Relaxed crystal structures

ScBC2N2 (R-3m), relaxed in r2SCAN:
{"group": "R-3m", "cell": {"a": 3.398, "c": 22.418}, "sites": [["Sc", "3a", 0, 0, 0], ["B", "3b", 0, 0, 0.5], ["C", "6c", 0, 0, 0.4387], ["N", "6c", 0, 0, 0.3828]]}

Sr2BC2N2(CN) (R3m), relaxed in r2SCAN:
{"group": "R3m", "cell": {"a": 4.839, "c": 22.035}, "sites": [["Sr", "3a", 0, 0, 0.2264], ["Sr", "3a", 0, 0, 0.758], ["B", "3a", 0, 0, -0.0088], ["C", "3a", 0, 0, 0.0551], ["C", "3a", 0, 0, 0.9278], ["N", "3a", 0, 0, 0.1101], ["N", "3a", 0, 0, 0.8722], ["N", "3a", 0, 0, 0.4562], ["C", "3a", 0, 0, 0.5093]]}

Ca2BC2N2(CN) (R3m), relaxed in r2SCAN:
{"group": "R3m", "cell": {"a": 4.643, "c": 21.676}, "sites": [["Ca", "3a", 0, 0, 0.2328], ["Ca", "3a", 0, 0, 0.774], ["B", "3a", 0, 0, 0.0021], ["C", "3a", 0, 0, 0.0668], ["C", "3a", 0, 0, 0.9379], ["N", "3a", 0, 0, 0.1228], ["N", "3a", 0, 0, 0.8812], ["N", "3a", 0, 0, 0.464], ["C", "3a", 0, 0, 0.5181]]}

Sr2BC2N2(CN) (Cm), relaxed in r2SCAN:
{"group": "Cm", "cell": {"a": 8.455, "b": 4.96, "c": 7.681, "beta": 110.8}, "sites": [["Sr", "2a", 0, 0, 0], ["Sr", "2a", 0.4803, 0, 0.4147], ["B", "2a", 0.1695, 0, 0.7117], ["C", "2a", 0.1613, 0, 0.5224], ["C", "2a", 0.2958, 0, 0.8936], ["C", "2a", 0.7638, 0, 0.1737], ["N", "2a", 0.1312, 0, 0.3568], ["N", "2a", 0.3846, 0, 0.0576], ["N", "2a", 0.764, 0, 0.326]]}

Sr2BC2N2(CN) (Cm), relaxed in r2SCAN:
{"group": "Cm", "cell": {"a": 9.289, "b": 4.617, "c": 7.901, "beta": 117.08}, "sites": [["Sr", "2a", 0, 0, 0], ["Sr", "2a", 0.4689, 0, 0.4262], ["B", "2a", 0.1617, 0, 0.7052], ["C", "2a", 0.2808, 0, 0.901], ["C", "2a", 0.7783, 0, 0.2195], ["C", "2a", 0.1744, 0, 0.5308], ["N", "2a", 0.3709, 0, 0.0689], ["N", "2a", 0.6679, 0, 0.0679], ["N", "2a", 0.1551, 0, 0.3682]]}

Sr2BC2N2(CN) (Cm), relaxed in HSE06:
{"group": "Cm", "cell": {"a": 9.678, "b": 4.586, "c": 7.868, "beta": 119.01}, "sites": [["Sr", "2a", 0, 0, 0], ["Sr", "2a", 0.4657, 0, 0.4329], ["B", "2a", 0.1534, 0, 0.705], ["C", "2a", 0.2805, 0, 0.9029], ["C", "2a", 0.7806, 0, 0.2094], ["C", "2a", 0.1739, 0, 0.5346], ["N", "2a", 0.3789, 0, 0.0708], ["N", "2a", 0.6636, 0, 0.0616], ["N", "2a", 0.1651, 0, 0.3768]]}

AcBC2N2 (R-3m), relaxed in r2SCAN:
{"group": "R-3m", "cell": {"a": 5.138, "c": 10.55}, "sites": [["Ac", "3a", 0, 0, 0], ["B", "3b", 0, 0, 0.5], ["C", "6c", 0, 0, 0.368], ["N", "6c", 0, 0, 0.2519]]}

AcBC2N2 (P21/m), relaxed in PBEsol:
{"group": "P2_1/m", "cell": {"a": 4.866, "b": 5.123, "c": 6.463, "beta": 102.49}, "sites": [["Ac", "2e", 0.2113, 0.25, 0.2549], ["B", "2e", 0.1824, 0.25, 0.7767], ["C", "2e", 0.4757, 0.25, 0.8756], ["C", "2e", 0.9357, 0.25, 0.6181], ["N", "2e", 0.6934, 0.25, 0.5075], ["N", "2e", 0.7058, 0.25, 0.9949]]}

AcBC2N2 (P21/m), relaxed in r2SCAN:
{"group": "P2_1/m", "cell": {"a": 4.987, "b": 5.247, "c": 6.545, "beta": 104.47}, "sites": [["Ac", "2e", 0.1977, 0.25, 0.2528], ["B", "2e", 0.1664, 0.25, 0.7776], ["C", "2e", 0.4583, 0.25, 0.8707], ["C", "2e", 0.9251, 0.25, 0.6141], ["N", "2e", 0.689, 0.25, 0.4985], ["N", "2e", 0.689, 0.25, 0.9836]]}

AcBC2N2 (C2/c), relaxed in PBEsol:
{"group": "C2/c", "cell": {"a": 4.644, "b": 11.754, "c": 6.468, "beta": 100.88}, "sites": [["Ac", "4e", 0, 0.1624, 0.25], ["B", "4e", 0, 0.9103, 0.25], ["C", "8f", 0.237, 0.3789, 0.1132], ["N", "8f", 0.0187, 0.3502, 0.9871]]}

AcBC2N2 (P-1), relaxed in PBEsol:
{"group": "P-1", "cell": {"a": 4.223, "b": 6.921, "c": 7.04, "alpha": 62.46, "beta": 77.31, "gamma": 83.2}, "sites": [["Ac", "2i", 0.2448, 0.3092, 0.3194], ["B", "2i", 0.2865, 0.3262, 0.7612], ["C", "2i", 0.0296, 0.2809, 0.9468], ["C", "2i", 0.4763, 0.802, 0.3117], ["N", "2i", 0.1994, 0.7077, 0.9194], ["N", "2i", 0.2916, 0.8924, 0.4077]]}

AcBC2N2 (P-1), relaxed in r2SCAN:
{"group": "P-1", "cell": {"a": 4.253, "b": 6.981, "c": 7.154, "alpha": 62.66, "beta": 76.75, "gamma": 82.62}, "sites": [["Ac", "2i", 0.2448, 0.31, 0.32], ["B", "2i", 0.2841, 0.3224, 0.763], ["C", "2i", 0.0318, 0.2775, 0.9481], ["C", "2i", 0.4814, 0.8057, 0.3102], ["N", "2i", 0.1924, 0.7104, 0.9187], ["N", "2i", 0.2956, 0.8918, 0.4078]]}

AcBC2N2 (P-1), relaxed in r2SCAN:
{"group": "P-1", "cell": {"a": 3.965, "b": 6.859, "c": 8.392, "alpha": 59.93, "beta": 73.03, "gamma": 77.14}, "sites": [["Ac", "2i", 0.2539, 0.2948, 0.3066], ["C", "2i", 0.3176, 0.3312, 0.7893], ["C", "2i", 0.0954, 0.2737, 0.953], ["B", "2i", 0.5007, 0.7793, 0.3241], ["N", "2i", 0.1257, 0.7387, 0.9081], ["N", "2i", 0.3382, 0.8546, 0.4455]]}

AcBC2N2 (P-1), relaxed in r2SCAN:
{"group": "P-1", "cell": {"a": 4, "b": 6.703, "c": 8.412, "alpha": 59.04, "beta": 74.02, "gamma": 75.63}, "sites": [["Ac", "2i", 0.234, 0.3012, 0.2965], ["N", "2i", 0.3217, 0.3169, 0.7916], ["C", "2i", 0.1034, 0.2509, 0.9523], ["B", "2i", 0.5145, 0.7834, 0.3202], ["C", "2i", 0.1333, 0.7564, 0.9124], ["N", "2i", 0.3487, 0.8393, 0.4519]]}
